Relaxed crystal structures

Mg3ZnO4 (Pmma), relaxed in HSE06:
{"group": "Pmma", "cell": {"a": 4.221, "b": 4.219, "c": 8.45}, "sites": [["Zn", "2e", 0.25, 0, 0.1256], ["Mg", "2f", 0.25, 0.5, 0.8753], ["Mg", "2f", 0.25, 0.5, 0.3749], ["Mg", "2e", 0.25, 0, 0.6252], ["O", "2f", 0.25, 0.5, 0.1243], ["O", "2e", 0.25, 0, 0.8719], ["O", "2e", 0.25, 0, 0.3784], ["O", "2f", 0.25, 0.5, 0.6258]]}
